Relaxed structures from a DFT study of TiN (Fm-3m); in uniaxial strain normal to (100)

They can include metastable forms, forms that only their symmetry keeps from distorting, and reference structures, such as a clean host or a free molecule. Many lattices were held, and may come from another functional.

The crystal (TiN), relaxed in r2SCAN with its uniaxial tensile strain held at 1.2% and no other strain:
{"group": "I4/mmm", "cell": {"a": 2.992, "c": 4.282}, "sites": [["N", "2b", 0, 0, 0.5], ["Ti", "2a", 0, 0, 0]]}

The crystal (TiN), relaxed in r2SCAN with its uniaxial tensile strain held at 3% and no other strain:
{"group": "I4/mmm", "cell": {"a": 2.992, "c": 4.358}, "sites": [["N", "2b", 0, 0, 0.5], ["Ti", "2a", 0, 0, 0]]}

The crystal (TiN), relaxed in r2SCAN with its uniaxial tensile strain held at 6% and no other strain:
{"group": "I4/mmm", "cell": {"a": 2.992, "c": 4.485}, "sites": [["N", "2b", 0, 0, 0.5], ["Ti", "2a", 0, 0, 0]]}

The crystal (TiN), relaxed in r2SCAN with its uniaxial tensile strain held at 9% and no other strain:
{"group": "I4/mmm", "cell": {"a": 2.992, "c": 4.612}, "sites": [["N", "2b", 0, 0, 0.5], ["Ti", "2a", 0, 0, 0]]}

The crystal (TiN), relaxed in r2SCAN with its uniaxial tensile strain held at 12% and no other strain:
{"group": "I4/mmm", "cell": {"a": 2.992, "c": 4.739}, "sites": [["N", "2b", 0, 0, 0.5], ["Ti", "2a", 0, 0, 0]]}

The crystal (TiN), relaxed in r2SCAN with its uniaxial tensile strain held at 15% and no other strain:
{"group": "I4/mmm", "cell": {"a": 2.992, "c": 4.866}, "sites": [["N", "2b", 0, 0, 0.5], ["Ti", "2a", 0, 0, 0]]}

The crystal (TiN), relaxed in r2SCAN with its uniaxial tensile strain held at 18% and no other strain:
{"group": "I4/mmm", "cell": {"a": 2.992, "c": 4.993}, "sites": [["N", "2b", 0, 0, 0.5], ["Ti", "2a", 0, 0, 0]]}

The crystal (TiN), relaxed in r2SCAN with its uniaxial tensile strain held at 21% and no other strain:
{"group": "I4/mmm", "cell": {"a": 2.992, "c": 5.12}, "sites": [["N", "2b", 0, 0, 0.5], ["Ti", "2a", 0, 0, 0]]}

The crystal (TiN), relaxed in PBEsol with its uniaxial tensile strain held at 1.2% and no other strain:
{"group": "I4/mmm", "cell": {"a": 2.972, "c": 4.254}, "sites": [["N", "2b", 0, 0, 0.5], ["Ti", "2a", 0, 0, 0]]}

The crystal (TiN), relaxed in PBEsol with its uniaxial tensile strain held at 3% and no other strain:
{"group": "I4/mmm", "cell": {"a": 2.972, "c": 4.33}, "sites": [["N", "2b", 0, 0, 0.5], ["Ti", "2a", 0, 0, 0]]}

The crystal (TiN), relaxed in PBEsol with its uniaxial tensile strain held at 6% and no other strain:
{"group": "I4/mmm", "cell": {"a": 2.972, "c": 4.456}, "sites": [["N", "2b", 0, 0, 0.5], ["Ti", "2a", 0, 0, 0]]}

The crystal (TiN), relaxed in PBEsol with its uniaxial tensile strain held at 9% and no other strain:
{"group": "I4/mmm", "cell": {"a": 2.972, "c": 4.582}, "sites": [["N", "2b", 0, 0, 0.5], ["Ti", "2a", 0, 0, 0]]}

The crystal (TiN), relaxed in PBEsol with its uniaxial tensile strain held at 12% and no other strain:
{"group": "I4/mmm", "cell": {"a": 2.972, "c": 4.708}, "sites": [["N", "2b", 0, 0, 0.5], ["Ti", "2a", 0, 0, 0]]}

The crystal (TiN), relaxed in PBEsol with its uniaxial tensile strain held at 15% and no other strain:
{"group": "I4/mmm", "cell": {"a": 2.972, "c": 4.834}, "sites": [["N", "2b", 0, 0, 0.5], ["Ti", "2a", 0, 0, 0]]}

The crystal (TiN), relaxed in PBEsol with its uniaxial tensile strain held at 18% and no other strain:
{"group": "I4/mmm", "cell": {"a": 2.972, "c": 4.96}, "sites": [["N", "2b", 0, 0, 0.5], ["Ti", "2a", 0, 0, 0]]}

The crystal (TiN), relaxed in PBEsol with its uniaxial tensile strain held at 21% and no other strain:
{"group": "I4/mmm", "cell": {"a": 2.972, "c": 5.087}, "sites": [["N", "2b", 0, 0, 0.5], ["Ti", "2a", 0, 0, 0]]}

The crystal (TiN), relaxed in RPBE with its uniaxial tensile strain held at 1.2% and no other strain:
{"group": "I4/mmm", "cell": {"a": 3.021, "c": 4.324}, "sites": [["N", "2b", 0, 0, 0.5], ["Ti", "2a", 0, 0, 0]]}

The crystal (TiN), relaxed in RPBE with its uniaxial tensile strain held at 3% and no other strain:
{"group": "I4/mmm", "cell": {"a": 3.021, "c": 4.401}, "sites": [["N", "2b", 0, 0, 0.5], ["Ti", "2a", 0, 0, 0]]}

The crystal (TiN), relaxed in RPBE with its uniaxial tensile strain held at 6% and no other strain:
{"group": "I4/mmm", "cell": {"a": 3.021, "c": 4.529}, "sites": [["N", "2b", 0, 0, 0.5], ["Ti", "2a", 0, 0, 0]]}

The crystal (TiN), relaxed in RPBE with its uniaxial tensile strain held at 9% and no other strain:
{"group": "I4/mmm", "cell": {"a": 3.021, "c": 4.657}, "sites": [["N", "2b", 0, 0, 0.5], ["Ti", "2a", 0, 0, 0]]}

The crystal (TiN), relaxed in RPBE with its uniaxial tensile strain held at 12% and no other strain:
{"group": "I4/mmm", "cell": {"a": 3.021, "c": 4.785}, "sites": [["N", "2b", 0, 0, 0.5], ["Ti", "2a", 0, 0, 0]]}

The crystal (TiN), relaxed in RPBE with its uniaxial tensile strain held at 15% and no other strain:
{"group": "I4/mmm", "cell": {"a": 3.021, "c": 4.914}, "sites": [["N", "2b", 0, 0, 0.5], ["Ti", "2a", 0, 0, 0]]}

The crystal (TiN), relaxed in RPBE with its uniaxial tensile strain held at 18% and no other strain:
{"group": "I4/mmm", "cell": {"a": 3.021, "c": 5.042}, "sites": [["N", "2b", 0, 0, 0.5], ["Ti", "2a", 0, 0, 0]]}
